Relaxed structures from a DFT study of interstitial N at the Σ5 (310)[001] symmetric tilt grain boundary in θ-CuAl2

They can include metastable forms and reference structures, such as a clean host or a free molecule. Learned potentials proposed many of the starting structures, and made any amorphous part.

A periodic cell (Al112Cu56N), relaxed in r2SCAN with the first 28 atoms held:
169
Lattice="9.5995 0 0 -2.3999 9.4891 0 0 0 26.7024" pbc="T T T"
Cu 1.197 1.057 0
Cu 3.603 1.057 0
Cu 5.996 1.057 0
Cu 8.403 1.057 0
Al 0 3.394 0
Al 4.8 3.394 0
Al 2.4 5.23 0
Al 7.2 5.23 0
Al 0 6.384 0
Al 4.8 6.384 0
Al 2.4 8.301 0
Al 7.2 8.301 0
Al 0 8.804 1.514
Al 4.8 8.804 1.514
Al 2.4 2.554 1.641
Al 7.2 2.554 1.641
Cu -1.173 4.744 1.987
Cu 1.174 4.744 1.987
Cu 3.627 4.744 1.987
Cu 5.973 4.744 1.987
Cu -1.173 4.744 24.716
Cu 1.174 4.744 24.716
Cu 3.627 4.744 24.716
Cu 5.973 4.744 24.716
Al 2.4 2.554 25.062
Al 7.2 2.554 25.062
Al 0 8.804 25.188
Al 4.8 8.804 25.188
Al 0.003 0.727 2.244
Al 4.803 0.728 2.244
Al 2.401 6.945 2.276
Al 7.199 6.948 2.272
Al -0.003 3.116 3.514
Al 4.799 3.114 3.512
Al -0.005 6.302 3.615
Al 4.798 6.3 3.617
Cu -1.197 8.559 3.787
Cu 1.194 8.561 3.79
Cu 3.603 8.56 3.791
Cu 5.994 8.559 3.789
Al 2.397 1.305 4.072
Al 7.199 1.306 4.072
Al 2.4 4.497 4.213
Al 7.199 4.497 4.213
Al 2.39 6.935 5.382
Al 7.191 6.931 5.381
Al -0.002 0.596 5.452
Al 4.795 0.594 5.46
Cu 1.192 2.832 5.72
Cu 3.593 2.827 5.725
Cu 5.996 2.831 5.724
Cu 8.391 2.83 5.734
Al -0.019 5.078 5.995
Al 4.788 5.078 6.003
Al -0.013 8.274 6.049
Al 4.789 8.281 6.048
Al 2.379 1.195 7.279
Al 7.183 1.192 7.282
Al 2.38 4.412 7.323
Al 7.182 4.412 7.344
Cu 1.179 6.641 7.615
Cu -1.221 6.652 7.619
Cu 3.58 6.652 7.625
Cu 5.975 6.663 7.621
Al 2.38 8.877 7.875
Al 7.173 8.89 7.871
Al -0.019 2.549 7.962
Al 4.788 2.543 7.956
Al -0.038 4.99 9.143
Al 4.791 4.986 9.117
Al -0.025 8.164 9.269
Al 4.762 8.176 9.293
Cu 1.169 0.896 9.541
Cu 3.565 0.913 9.525
Cu 5.971 0.918 9.529
Cu 8.355 0.924 9.544
Al 2.327 3.134 9.669
Al 7.156 3.185 9.729
Al 2.368 6.364 9.847
Al 7.174 6.369 9.841
Al -0.035 2.525 11.026
Al 4.787 2.495 11.096
Al 2.335 8.795 11.085
Al 7.152 8.763 11.103
Cu 3.521 4.594 11.222
Cu 1.174 4.723 11.372
Cu 5.978 4.723 11.361
Cu 8.334 4.739 11.387
Al -0.043 6.949 11.687
Al 4.816 6.955 11.728
Al 2.365 0.713 11.813
Al 7.167 0.732 11.819
N 3.819 6.534 13.349
Al 0.009 1.231 13.355
Al 4.728 1.18 13.357
Al 2.518 3.14 13.355
Al 6.94 3.179 13.353
Al -0.068 4.003 13.355
Al 4.655 4.757 13.353
Al 2.033 6.03 13.354
Al 7.208 6.132 13.351
Cu -1.23 8.46 13.356
Cu 1.142 8.457 13.354
Cu 3.562 8.57 13.355
Cu 6.007 8.557 13.353
Al 2.365 0.711 14.896
Al 7.164 0.735 14.887
Al -0.041 6.945 15.021
Al 4.81 6.953 14.977
Cu 1.171 4.721 15.337
Cu 5.975 4.721 15.346
Cu 8.33 4.741 15.319
Cu 3.518 4.591 15.482
Al 4.783 2.495 15.617
Al 2.333 8.793 15.622
Al 7.147 8.763 15.608
Al -0.039 2.527 15.683
Al 2.364 6.358 16.86
Al 7.168 6.364 16.869
Al 2.326 3.13 17.039
Al 7.152 3.185 16.981
Cu 1.165 0.895 17.165
Cu 3.561 0.908 17.182
Cu 5.967 0.916 17.178
Cu 8.351 0.924 17.163
Al -0.027 8.163 17.436
Al 4.764 8.176 17.418
Al -0.045 4.989 17.565
Al 4.787 4.98 17.592
Al -0.025 2.548 18.743
Al 4.784 2.542 18.749
Al 2.371 8.874 18.83
Al 7.166 8.89 18.838
Cu 1.176 6.638 19.091
Cu -1.225 6.653 19.089
Cu 3.577 6.651 19.08
Cu 5.971 6.659 19.087
Al 2.376 1.193 19.425
Al 7.18 1.189 19.426
Al 2.38 4.409 19.38
Al 7.181 4.411 19.363
Al -0.024 5.075 20.709
Al 4.782 5.073 20.702
Al -0.014 8.273 20.657
Al 4.79 8.276 20.658
Cu 1.189 2.83 20.984
Cu 3.589 2.824 20.98
Cu 5.993 2.829 20.98
Cu 8.389 2.827 20.97
Al 4.793 0.593 21.244
Al -0.005 0.595 21.254
Al 2.389 6.931 21.324
Al 7.187 6.929 21.327
Al 2.401 4.495 22.49
Al 7.198 4.496 22.489
Al 2.393 1.3 22.632
Al 7.194 1.302 22.63
Cu -1.197 8.557 22.916
Cu 1.194 8.559 22.916
Cu 3.603 8.557 22.911
Cu 5.994 8.557 22.918
Al -0.002 6.302 23.086
Al 4.801 6.3 23.084
Al -0.007 3.115 23.189
Al 4.798 3.114 23.192
Al 2.401 6.946 24.429
Al 7.199 6.946 24.433
Al 0.002 0.725 24.459
Al 4.803 0.722 24.458

A slab (Al112Cu56N), relaxed in r2SCAN with the first 28 atoms held:
169
Lattice="9.5995 0 0 -2.3999 9.4891 0 0 0 38.23" pbc="T T F"
Cu -1.171 4.779 16.171
Cu 1.175 4.779 16.171
Cu 3.628 4.779 16.171
Cu 5.974 4.779 16.171
Al 2.402 2.585 16.505
Al 7.201 2.585 16.505
Al 0.002 8.845 16.641
Al 4.801 8.845 16.641
Al 0.002 6.408 18.136
Al 4.801 6.408 18.136
Cu 1.198 1.093 18.152
Cu 3.605 1.093 18.152
Cu 5.998 1.093 18.152
Cu 8.405 1.093 18.152
Al 0.002 3.423 18.158
Al 4.801 3.423 18.158
Al 2.402 5.254 18.166
Al 7.201 5.254 18.166
Al 2.402 8.339 18.163
Al 7.201 8.339 18.163
Al 0.002 8.835 19.67
Al 4.801 8.835 19.67
Al 2.402 2.576 19.808
Al 7.201 2.576 19.808
Cu -1.171 4.767 20.154
Cu 1.176 4.767 20.154
Cu 3.628 4.767 20.154
Cu 5.975 4.767 20.154
Al 2.411 0.143 6.517
Al 7.212 0.142 6.517
Al 0.006 6.917 6.59
Al 4.808 6.917 6.589
Cu -1.178 4.748 6.791
Cu 3.621 4.749 6.793
Cu 6.001 4.75 6.79
Cu 1.201 4.75 6.791
Al 2.412 8.764 7.139
Al 7.213 8.763 7.14
Al 0.011 2.616 7.182
Al 4.811 2.618 7.184
Al 2.409 3.214 8.348
Al 7.209 3.215 8.348
Al 2.413 6.344 8.288
Al 7.212 6.342 8.287
Cu 1.214 0.979 8.628
Cu 3.604 0.979 8.627
Cu 6.014 0.979 8.627
Cu 8.404 0.979 8.627
Al 0.016 5.066 9.022
Al 4.816 5.066 9.023
Al 0.011 8.248 8.976
Al 4.81 8.247 8.975
Al 0.004 2.604 10.166
Al 4.804 2.603 10.166
Al 2.41 8.931 10.275
Al 7.21 8.931 10.277
Cu -1.19 6.698 10.548
Cu 1.217 6.698 10.548
Cu 3.61 6.697 10.548
Cu 6.016 6.699 10.547
Al 2.411 4.451 10.759
Al 7.211 4.452 10.758
Al 2.406 1.226 10.879
Al 7.206 1.226 10.88
Al 0.007 5.128 12.143
Al 4.808 5.128 12.143
Al 0.008 8.325 12.115
Al 4.808 8.324 12.115
Cu 1.205 2.885 12.399
Cu 3.602 2.885 12.403
Cu 6.005 2.885 12.399
Cu 8.402 2.887 12.403
Al 0.003 0.638 12.69
Al 4.803 0.638 12.689
Al 2.411 6.974 12.778
Al 7.21 6.974 12.778
Al 2.4 4.539 13.942
Al 7.198 4.539 13.943
Al 2.402 1.35 14.065
Al 7.201 1.351 14.065
Cu -1.194 8.602 14.369
Cu 1.2 8.6 14.368
Cu 3.605 8.602 14.369
Cu 6 8.6 14.367
Al 0.002 6.339 14.54
Al 4.802 6.339 14.54
Al 0.003 3.155 14.627
Al 4.802 3.155 14.627
Al -0.002 0.77 15.908
Al 4.799 0.771 15.908
Al 2.4 6.984 15.894
Al 7.201 6.985 15.892
Al 0 0.755 20.407
Al 4.801 0.756 20.403
Al 2.402 6.974 20.436
Al 7.197 6.974 20.435
Al -0.001 3.141 21.687
Al 4.804 3.142 21.685
Al 0 6.327 21.78
Al 4.801 6.324 21.79
Cu -1.195 8.587 21.947
Cu 3.607 8.591 21.948
Cu 1.198 8.594 21.951
Cu 5.999 8.59 21.961
Al 2.4 1.333 22.249
Al 7.207 1.337 22.25
Al 2.399 4.531 22.382
Al 7.2 4.526 22.384
Al 2.408 6.968 23.541
Al 0.006 0.617 23.645
Al 4.814 0.622 23.632
Al 7.198 6.957 23.55
Cu 1.204 2.861 23.898
Cu 3.604 2.86 23.899
Cu 6.005 2.863 23.907
Cu 8.4 2.858 23.92
Al -0.008 5.109 24.164
Al 4.809 5.112 24.176
Al -0.006 8.331 24.203
Al 4.802 8.317 24.218
Al 2.393 1.231 25.469
Al 7.212 1.222 25.477
Al 2.404 4.458 25.491
Al 7.196 4.426 25.553
Cu 1.199 6.708 25.746
Cu -1.208 6.689 25.773
Cu 3.613 6.691 25.795
Cu 5.999 6.68 25.812
Al 4.806 2.585 26.143
Al 2.423 8.94 26.066
Al 7.187 8.941 26.078
Al 0.005 2.586 26.153
Al -0.022 5.03 27.268
Al 4.783 5.001 27.349
Al 0 8.306 27.312
Al 4.82 8.216 27.485
Cu 3.585 1.004 27.73
Cu 6.023 0.957 27.71
Cu 1.207 0.994 27.759
Cu 8.419 0.988 27.785
Al 2.388 3.247 27.87
Al 7.214 3.196 27.98
Al 7.165 6.315 28.038
Al 2.414 6.38 27.967
Al 2.346 8.816 29.188
Al 7.227 8.752 29.207
Al 4.812 2.467 29.287
Al 0.096 2.562 29.421
Cu 1.16 4.858 29.425
Cu -1.194 4.73 29.597
Cu 3.551 4.655 29.606
Cu 5.96 4.665 29.628
Al -0.054 7.058 29.609
Al 4.806 6.886 29.86
Al 7.195 0.636 30.01
Al 2.291 0.709 30.163
N 1.141 2.019 30.984
Al 2.401 6.373 30.993
Al 7.092 6.194 31.185
Al 7.307 3.166 31.262
Al 1.987 3.627 31.437
Cu 1.153 8.424 31.413
Cu 3.592 8.434 31.369
Cu 6.008 8.41 31.405
Cu -1.223 8.252 31.48
Al 4.843 1.038 31.646
Al 4.677 3.689 31.71
Al -0.237 1.08 31.844
Al 0 5.578 31.867

A slab (Al112Cu56N), relaxed in r2SCAN with the first 28 atoms held:
169
Lattice="9.5995 0 0 -2.3999 9.4891 0 0 0 38.23" pbc="T T F"
Cu -1.171 4.779 16.171
Cu 1.175 4.779 16.171
Cu 3.628 4.779 16.171
Cu 5.974 4.779 16.171
Al 2.402 2.585 16.505
Al 7.201 2.585 16.505
Al 0.002 8.845 16.641
Al 4.801 8.845 16.641
Al 0.002 6.408 18.136
Al 4.801 6.408 18.136
Cu 1.198 1.093 18.152
Cu 3.605 1.093 18.152
Cu 5.998 1.093 18.152
Cu 8.405 1.093 18.152
Al 0.002 3.423 18.158
Al 4.801 3.423 18.158
Al 2.402 5.254 18.166
Al 7.201 5.254 18.166
Al 2.402 8.339 18.163
Al 7.201 8.339 18.163
Al 0.002 8.835 19.67
Al 4.801 8.835 19.67
Al 2.402 2.576 19.808
Al 7.201 2.576 19.808
Cu -1.171 4.767 20.154
Cu 1.176 4.767 20.154
Cu 3.628 4.767 20.154
Cu 5.975 4.767 20.154
Al 7.205 1.954 6.306
Al 5.105 6.785 6.412
Al 0.212 9.366 6.503
Al -0.12 6.72 6.578
Al 2.91 9.377 6.745
Cu 8.43 4.513 6.762
Cu 3.649 4.64 6.808
Cu 6.046 4.559 6.762
Cu 1.247 4.703 6.84
Al 7.22 8.751 7.026
Al 0.126 2.489 7.085
Al 4.795 2.556 7.227
N 3.718 7.76 7.229
Al 2.49 6.511 8.041
Al 7.248 6.234 8.249
Al 2.426 3.111 8.367
Cu 1.27 0.881 8.553
Cu 3.681 0.863 8.618
Cu 8.427 0.929 8.556
Al 7.271 3.274 8.632
Cu 6.077 1.085 8.794
Al 4.728 8.282 8.816
Al 0.014 8.168 8.933
Al 0.038 4.965 9.037
Al 4.824 5.006 9.016
Al 0.056 2.489 10.178
Al 4.803 2.599 10.244
Al 7.22 8.924 10.234
Al 2.437 8.941 10.347
Cu 3.604 6.684 10.449
Cu -1.181 6.681 10.522
Cu 1.243 6.668 10.467
Cu 5.997 6.742 10.452
Al 2.414 4.418 10.739
Al 2.437 1.192 10.864
Al 7.252 1.231 10.944
Al 7.202 4.539 10.91
Al 0.043 5.137 12.137
Al 4.774 5.148 12.12
Al 0.019 8.283 12.095
Al 4.799 8.303 12.091
Cu 1.218 2.87 12.401
Cu 3.606 2.874 12.427
Cu 8.418 2.9 12.426
Cu 6.013 2.907 12.464
Al 0.014 0.634 12.672
Al 4.81 0.649 12.736
Al 2.423 6.963 12.739
Al 7.202 6.974 12.738
Al 2.406 4.54 13.938
Al 7.207 4.562 13.959
Al 2.402 1.337 14.076
Al 7.215 1.344 14.077
Cu 6.003 8.596 14.344
Cu -1.194 8.595 14.361
Cu 1.197 8.581 14.36
Cu 3.609 8.587 14.366
Al -0.004 6.334 14.539
Al 4.799 6.333 14.528
Al 0.012 3.153 14.636
Al 4.803 3.143 14.658
Al 0 0.76 15.906
Al 4.798 0.754 15.91
Al 2.402 6.982 15.894
Al 7.196 6.984 15.883
Al 0.002 0.75 20.407
Al 4.799 0.743 20.406
Al 2.4 6.973 20.433
Al 7.199 6.969 20.433
Al 0.004 3.141 21.677
Al 4.804 3.136 21.673
Al 0.002 6.319 21.793
Al 4.802 6.319 21.791
Cu -1.194 8.579 21.953
Cu 1.199 8.579 21.958
Cu 3.607 8.579 21.955
Cu 6 8.58 21.956
Al 2.405 1.326 22.242
Al 7.205 1.326 22.242
Al 2.402 4.53 22.381
Al 7.2 4.529 22.38
Al 0.006 0.616 23.631
Al 4.805 0.616 23.63
Al 2.408 6.954 23.566
Al 7.208 6.954 23.566
Cu 1.208 2.859 23.892
Cu 3.605 2.862 23.892
Cu 6.007 2.858 23.892
Cu 8.404 2.862 23.893
Al 0.007 5.106 24.185
Al 4.807 5.108 24.183
Al 0.005 8.297 24.217
Al 4.804 8.296 24.217
Al 2.41 1.218 25.432
Al 7.21 1.218 25.433
Al 2.408 4.424 25.534
Al 7.207 4.425 25.534
Cu -1.189 6.675 25.813
Cu 1.209 6.673 25.81
Cu 3.611 6.674 25.813
Cu 6.009 6.673 25.809
Al 0.009 2.601 26.122
Al 4.808 2.601 26.123
Al 2.41 8.913 26.05
Al 7.21 8.914 26.05
Al 0.012 5.012 27.338
Al 4.812 5.012 27.339
Al 0.014 8.228 27.452
Al 4.814 8.228 27.451
Cu 1.217 0.976 27.671
Cu 3.609 0.976 27.67
Cu 6.017 0.976 27.671
Cu 8.408 0.977 27.671
Al 2.41 3.21 27.942
Al 7.209 3.21 27.943
Al 2.408 6.375 28.047
Al 7.208 6.376 28.048
Al 0.01 2.525 29.246
Al 4.809 2.524 29.246
Al 2.416 8.835 29.191
Al 7.217 8.836 29.191
Cu -1.185 4.747 29.588
Cu 1.206 4.746 29.587
Cu 3.615 4.746 29.588
Cu 6.006 4.746 29.589
Al 2.414 0.629 29.931
Al 7.214 0.629 29.932
Al 0.01 6.981 29.866
Al 4.81 6.981 29.865
Al 2.41 6.385 31.029
Al 7.21 6.385 31.032
Al 2.413 3.049 31.088
Al 7.216 3.049 31.09
Cu -1.198 8.518 31.421
Cu 1.223 8.519 31.42
Cu 3.602 8.517 31.42
Cu 6.023 8.519 31.42
Al 0.015 1.198 31.632
Al 4.815 1.196 31.633
Al 0.016 3.915 31.705
Al 4.815 3.912 31.703

A slab (Al112Cu56N), relaxed in r2SCAN with the first 28 atoms held:
169
Lattice="9.5995 0 0 -2.3999 9.4891 0 0 0 38.23" pbc="T T F"
Cu -1.171 4.779 16.171
Cu 1.175 4.779 16.171
Cu 3.628 4.779 16.171
Cu 5.974 4.779 16.171
Al 2.402 2.585 16.505
Al 7.201 2.585 16.505
Al 0.002 8.845 16.641
Al 4.801 8.845 16.641
Al 0.002 6.408 18.136
Al 4.801 6.408 18.136
Cu 1.198 1.093 18.152
Cu 3.605 1.093 18.152
Cu 5.998 1.093 18.152
Cu 8.405 1.093 18.152
Al 0.002 3.423 18.158
Al 4.801 3.423 18.158
Al 2.402 5.254 18.166
Al 7.201 5.254 18.166
Al 2.402 8.339 18.163
Al 7.201 8.339 18.163
Al 0.002 8.835 19.67
Al 4.801 8.835 19.67
Al 2.402 2.576 19.808
Al 7.201 2.576 19.808
Cu -1.171 4.767 20.154
Cu 1.176 4.767 20.154
Cu 3.628 4.767 20.154
Cu 5.975 4.767 20.154
Al 2.41 0.139 6.516
Al 7.21 0.14 6.517
Al 0.006 6.915 6.588
Al 4.806 6.916 6.588
Cu -1.18 4.748 6.794
Cu 1.2 4.749 6.791
Cu 3.62 4.748 6.793
Cu 6 4.749 6.792
Al 2.412 8.762 7.137
Al 7.211 8.762 7.137
Al 0.01 2.616 7.185
Al 4.809 2.617 7.184
Al 2.408 3.213 8.349
Al 7.207 3.213 8.35
Al 2.411 6.343 8.287
Al 7.211 6.343 8.288
Cu 1.213 0.977 8.627
Cu 3.603 0.977 8.627
Cu 6.013 0.978 8.626
Cu 8.403 0.977 8.628
Al 0.015 5.065 9.023
Al 4.814 5.065 9.023
Al 0.01 8.245 8.975
Al 4.81 8.246 8.975
Al 0.004 2.602 10.167
Al 4.803 2.602 10.166
Al 2.41 8.93 10.275
Al 7.209 8.93 10.277
Cu -1.191 6.697 10.548
Cu 1.216 6.698 10.547
Cu 3.609 6.698 10.546
Cu 6.015 6.697 10.548
Al 2.41 4.451 10.759
Al 7.21 4.45 10.759
Al 2.406 1.224 10.88
Al 7.204 1.225 10.879
Al 0.007 5.127 12.143
Al 4.805 5.128 12.143
Al 0.008 8.324 12.115
Al 4.808 8.324 12.115
Cu 1.205 2.885 12.399
Cu 3.601 2.885 12.404
Cu 6.005 2.885 12.4
Cu 8.401 2.885 12.404
Al 0.004 0.637 12.69
Al 4.802 0.638 12.689
Al 2.411 6.975 12.777
Al 7.211 6.976 12.778
Al 2.4 4.541 13.941
Al 7.2 4.541 13.942
Al 7.201 1.35 14.066
Al 2.401 1.351 14.065
Cu -1.193 8.602 14.37
Cu 1.2 8.6 14.368
Cu 3.606 8.602 14.368
Cu 6 8.599 14.369
Al 0.002 6.339 14.54
Al 4.802 6.339 14.54
Al 0.003 3.155 14.628
Al 4.803 3.155 14.628
Al 0 0.769 15.909
Al 4.8 0.77 15.909
Al 2.403 6.984 15.892
Al 7.202 6.983 15.892
Al 0.002 0.747 20.408
Al 4.8 0.753 20.403
Al 2.4 6.97 20.434
Al 7.198 6.973 20.437
Al 0 3.136 21.682
Al 4.805 3.141 21.679
Al 0 6.321 21.784
Al 4.799 6.316 21.799
Cu 1.196 8.583 21.947
Cu 3.608 8.584 21.946
Cu -1.197 8.576 21.966
Cu 5.997 8.579 21.966
Al 2.395 1.329 22.243
Al 7.205 1.33 22.245
Al 2.399 4.521 22.377
Al 7.204 4.535 22.386
Al 2.415 6.955 23.542
Al 0.003 0.611 23.646
Al 4.802 0.637 23.596
Al 7.208 6.954 23.585
Cu 1.204 2.851 23.9
Cu 3.602 2.87 23.895
Cu 6.008 2.873 23.9
Cu 8.398 2.854 23.902
Al -0.01 5.097 24.165
Al 4.798 5.118 24.206
Al 0.006 8.297 24.22
Al 4.798 8.301 24.223
Al 2.42 1.213 25.447
Al 7.203 1.224 25.462
Al 2.393 4.431 25.527
Al 7.207 4.425 25.55
Cu 1.202 6.651 25.74
Cu 3.591 6.703 25.832
Cu 6.008 6.686 25.817
Cu -1.178 6.671 25.852
Al 2.439 8.966 25.978
Al 0.018 2.536 26.129
Al 4.819 2.618 26.129
Al 7.207 8.913 26.078
Al -0.02 4.912 27.314
Al 4.817 5.03 27.33
Al 0.073 8.245 27.409
Al 4.811 8.22 27.479
Cu 1.244 0.932 27.729
Cu 3.617 1.047 27.682
Cu 6.006 0.957 27.711
Cu 8.401 0.964 27.716
Al 2.388 3.219 27.939
Al 7.217 3.194 27.985
Al 2.356 6.281 28.014
Al 7.199 6.385 28.06
N 1.225 7.594 28.756
Al 7.199 8.848 29.243
Al -0.001 2.462 29.32
Al 4.801 2.551 29.306
Al 2.404 8.948 29.326
Cu 3.601 4.773 29.541
Cu -1.152 4.765 29.603
Cu 6.008 4.763 29.566
Cu 1.229 4.622 29.68
Al 4.776 6.984 29.903
Al 7.229 0.709 30.036
Al 2.4 0.72 30.07
Al 0.212 6.857 30.174
Al 7.214 6.374 31.056
Al 2.49 3.091 31.248
Al 7.114 3.179 31.205
Cu -1.154 8.474 31.422
Al 2.585 6.145 31.459
Cu 3.613 8.519 31.468
Cu 6.036 8.509 31.456
Cu 1.265 8.537 31.641
Al 0.051 1.15 31.726
Al 4.822 1.298 31.73
Al -0.001 3.873 31.766
Al 4.781 4.315 31.792

A slab (Al112Cu56N), relaxed in r2SCAN with the first 28 atoms held:
169
Lattice="9.5995 0 0 -2.3999 9.4891 0 0 0 38.23" pbc="T T F"
Cu -1.171 4.779 16.171
Cu 1.175 4.779 16.171
Cu 3.628 4.779 16.171
Cu 5.974 4.779 16.171
Al 2.402 2.585 16.505
Al 7.201 2.585 16.505
Al 0.002 8.845 16.641
Al 4.801 8.845 16.641
Al 0.002 6.408 18.136
Al 4.801 6.408 18.136
Cu 1.198 1.093 18.152
Cu 3.605 1.093 18.152
Cu 5.998 1.093 18.152
Cu 8.405 1.093 18.152
Al 0.002 3.423 18.158
Al 4.801 3.423 18.158
Al 2.402 5.254 18.166
Al 7.201 5.254 18.166
Al 2.402 8.339 18.163
Al 7.201 8.339 18.163
Al 0.002 8.835 19.67
Al 4.801 8.835 19.67
Al 2.402 2.576 19.808
Al 7.201 2.576 19.808
Cu -1.171 4.767 20.154
Cu 1.176 4.767 20.154
Cu 3.628 4.767 20.154
Cu 5.975 4.767 20.154
Al 2.404 1.778 6.347
Al -0.214 6.775 6.372
Al 4.688 9.398 6.51
Al 4.856 6.744 6.57
Cu 1.186 4.468 6.728
Cu 3.563 4.642 6.796
Cu 6.003 4.648 6.838
Cu 8.416 4.622 6.804
Al 2 9.329 6.779
Al -0.099 2.408 7.025
Al 7.322 8.873 6.958
Al 4.809 2.587 7.215
N 1.154 7.722 7.234
Al 2.303 6.412 8.054
Al 7.205 6.341 8.199
Al 7.214 3.105 8.352
Cu 1.214 0.947 8.62
Cu 5.959 0.874 8.611
Cu 8.368 0.884 8.589
Al 2.354 3.276 8.597
Cu 3.567 1.074 8.787
Al 0.104 8.268 8.793
Al 4.821 8.175 8.932
Al 0.034 4.968 9.003
Al 4.759 5.037 9.02
Al -0.031 2.53 10.175
Al 4.818 2.596 10.24
Al 7.222 8.905 10.241
Al 2.395 8.953 10.347
Cu -1.173 6.697 10.427
Cu 1.213 6.702 10.459
Cu 3.592 6.711 10.486
Cu 6.031 6.667 10.506
Al 7.224 4.43 10.726
Al 2.379 1.23 10.946
Al 7.187 1.202 10.87
Al 2.4 4.517 10.893
Al -0.012 5.146 12.117
Al 4.828 5.142 12.126
Al 0.009 8.294 12.087
Al 4.81 8.291 12.097
Cu 1.192 2.889 12.437
Cu 6.011 2.888 12.414
Cu 8.398 2.88 12.401
Cu 3.597 2.906 12.459
Al -0.005 0.628 12.671
Al 4.804 0.657 12.733
Al 2.399 6.971 12.743
Al 7.216 6.964 12.734
Al 7.199 4.547 13.94
Al 2.394 4.561 13.953
Al 2.392 1.339 14.077
Al 7.207 1.344 14.071
Cu -1.196 8.587 14.342
Cu 1.199 8.59 14.367
Cu 3.608 8.59 14.366
Cu 6 8.593 14.358
Al 0.005 6.33 14.525
Al 4.811 6.336 14.536
Al -0.006 3.148 14.642
Al 4.807 3.155 14.648
Al 0.001 0.757 15.907
Al 4.797 0.761 15.907
Al 2.401 6.981 15.889
Al 7.207 6.985 15.89
Al 0 0.743 20.405
Al 4.801 0.747 20.407
Al 2.402 6.971 20.433
Al 7.2 6.972 20.434
Al 0.006 3.137 21.675
Al 4.805 3.14 21.677
Al 0.002 6.32 21.792
Al 4.801 6.319 21.793
Cu -1.193 8.579 21.955
Cu 1.199 8.579 21.957
Cu 3.605 8.579 21.955
Cu 5.998 8.579 21.958
Al 2.402 1.325 22.245
Al 7.201 1.325 22.243
Al 2.4 4.53 22.381
Al 7.2 4.53 22.382
Al 0.006 0.615 23.631
Al 4.804 0.615 23.631
Al 2.407 6.954 23.567
Al 7.207 6.954 23.566
Cu 1.206 2.859 23.894
Cu 3.603 2.861 23.892
Cu 6.006 2.859 23.894
Cu 8.403 2.861 23.891
Al 0.005 5.107 24.184
Al 4.805 5.106 24.185
Al 0.003 8.296 24.218
Al 4.802 8.297 24.218
Al 2.407 1.217 25.435
Al 7.207 1.217 25.434
Al 2.407 4.424 25.536
Al 7.206 4.423 25.536
Cu -1.191 6.673 25.814
Cu 1.207 6.674 25.81
Cu 3.609 6.673 25.815
Cu 6.006 6.673 25.811
Al 0.006 2.601 26.123
Al 4.806 2.6 26.123
Al 2.409 8.913 26.051
Al 7.208 8.913 26.052
Al 0.009 5.012 27.34
Al 4.808 5.011 27.34
Al 0.012 8.228 27.452
Al 4.811 8.228 27.453
Cu 1.213 0.976 27.674
Cu 3.605 0.976 27.671
Cu 6.013 0.976 27.673
Cu 8.405 0.976 27.671
Al 2.406 3.21 27.945
Al 7.206 3.21 27.944
Al 2.405 6.376 28.049
Al 7.206 6.375 28.049
Al 0.005 2.524 29.248
Al 4.806 2.524 29.249
Al 2.409 8.836 29.192
Al 7.209 8.836 29.192
Cu -1.189 4.746 29.591
Cu 1.202 4.746 29.588
Cu 3.611 4.746 29.592
Cu 6.001 4.746 29.588
Al 2.407 0.63 29.933
Al 7.206 0.63 29.933
Al 0.004 6.981 29.866
Al 4.803 6.981 29.867
Al 2.403 6.385 31.033
Al 7.203 6.385 31.032
Al 2.411 3.049 31.092
Al 7.211 3.05 31.091
Cu -1.206 8.519 31.422
Cu 1.214 8.517 31.421
Cu 3.593 8.519 31.422
Cu 6.014 8.518 31.421
Al -0.001 1.197 31.634
Al 4.798 1.196 31.634
Al 0.013 3.914 31.705
Al 4.813 3.913 31.707
